Relaxed crystal structures

Mg11Cu4In9 (Cmmm), relaxed in r2SCAN:
{"group": "Cmmm", "cell": {"a": 13.485, "b": 20.123, "c": 3.604}, "sites": [["Mg", "2a", 0, 0, 0], ["Mg", "4g", 0.3132, 0, 0], ["Mg", "4i", 0, 0.158, 0], ["Mg", "4i", 0, 0.3745, 0], ["Mg", "8p", 0.2458, 0.1705, 0], ["Cu", "8q", 0.1488, 0.4001, 0.5], ["In", "2c", 0.5, 0, 0.5], ["In", "8q", 0.1102, 0.262, 0.5], ["In", "8q", 0.1469, 0.0746, 0.5]]}

Mg4NiCu (P6222), relaxed in r2SCAN:
{"group": "P6_222", "cell": {"a": 5.169, "c": 13.377}, "sites": [["Mg", "6f", 0.5, 0, 0.114], ["Mg", "6i", 0.1616, 0.3232, 0], ["Ni", "3b", 0, 0, 0.5], ["Cu", "3d", 0.5, 0, 0.5]]}

Mg2CuZn (Fm-3m), relaxed in r2SCAN:
{"group": "Fm-3m", "cell": {"a": 6.37}, "sites": [["Mg", "8c", 0.25, 0.25, 0.25], ["Cu", "4a", 0, 0, 0], ["Zn", "4b", 0.5, 0.5, 0.5]]}

LaMg4Cu2 (P42/mnm), relaxed in r2SCAN:
{"group": "P4_2/mnm", "cell": {"a": 8.063, "c": 4.538}, "sites": [["La", "2a", 0, 0, 0], ["Mg", "8i", 0.1646, 0.5841, 0], ["Cu", "4f", 0.2711, 0.2711, 0]]}

CaMg4Cu2 (P42/mnm), relaxed in r2SCAN:
{"group": "P4_2/mnm", "cell": {"a": 8.261, "c": 4.295}, "sites": [["Ca", "2a", 0, 0, 0], ["Mg", "8i", 0.1654, 0.5867, 0], ["Cu", "4f", 0.2775, 0.2775, 0]]}

ScMg2Cu (I4/mmm), relaxed in r2SCAN:
{"group": "I4/mmm", "cell": {"a": 4.473, "c": 15.62}, "sites": [["Sc", "4e", 0, 0, 0.1515], ["Mg", "4c", 0, 0.5, 0], ["Mg", "4e", 0, 0, 0.3532], ["Cu", "4d", 0, 0.5, 0.25]]}

ScMg2Cu (Cmcm), relaxed in r2SCAN:
{"group": "Cmcm", "cell": {"a": 3.581, "b": 10.376, "c": 8.449}, "sites": [["Sc", "4c", 0, 0.062, 0.25], ["Cu", "4c", 0, 0.757, 0.25], ["Mg", "8f", 0, 0.3588, 0.0517]]}
